Relaxed point defects in TaSc3C3 (I4132)

Each is one defect in a periodic cell, named by the atoms that it adds and removes. Nearby atoms may have rearranged, and its site needn't be the most stable one. Unless it was free, the lattice is the bulk crystal's, which may come from another functional.

O in place of one C atom (C23OSc24Ta8, net moment 0.9 μB), relaxed in r2SCAN+rVV10:
56
Lattice="0 0 -9.1865 0 9.1865 0 9.1865 0 0" pbc="T T T"
C 1.182 5.743 -8.095
Sc 8.035 5.821 -8.112
Sc 1.146 7.987 -8.088
C 7.997 8.043 -8.076
Sc 3.525 1.14 -7.967
C 5.742 1.11 -8
Sc 7.959 1.077 -8.03
Sc 5.667 3.441 -7.984
Sc 1.221 3.522 -8.014
C 3.415 3.475 -8.014
Ta 3.447 5.752 -8.032
C 5.699 5.778 -8.042
C 3.487 7.998 -8.038
Ta 5.745 8.039 -8.033
Ta 3.481 3.441 -5.758
C 3.443 5.699 -5.785
Sc 5.662 5.744 -5.825
Sc 3.521 8.038 -5.816
C 5.742 8.076 -5.779
Ta 5.738 1.143 -5.743
C 7.996 1.148 -5.701
Sc 1.151 1.198 -5.691
C 3.486 1.186 -5.746
C 1.165 3.447 -5.688
C 5.685 3.412 -5.736
Sc 8.008 3.365 -5.679
Sc 1.233 5.688 -5.75
Sc 7.962 8.112 -5.742
Ta 1.148 3.42 -3.604
Ta 8.036 1.142 -3.455
Sc 3.448 1.222 -3.525
C 5.784 1.152 -3.481
C 3.374 3.441 -3.473
Sc 5.741 3.358 -3.498
C 1.115 1.205 -3.446
C 8.102 3.41 -3.432
C 1.148 5.677 -3.38
Sc 3.348 5.655 -3.442
Sc 8.135 5.738 -3.358
Sc 1.064 8.046 -3.392
Sc 5.821 8.121 -3.448
C 8.04 8.082 -3.402
Sc 1.076 1.124 -1.225
C 8.068 1.124 -1.178
Sc 8.178 3.442 -1.234
C 1.132 7.985 -1.15
Sc 5.817 1.094 -1.144
O 1.148 3.373 -1.077
Sc 3.306 3.531 -1.146
C 3.382 5.729 -1.114
Sc 5.743 5.795 -1.062
C 8.109 5.77 -1.144
Ta 1.149 5.901 -1.123
Sc 3.475 7.976 -1.068
C 5.798 8.032 -1.115
Ta 8.002 8.055 -1.144
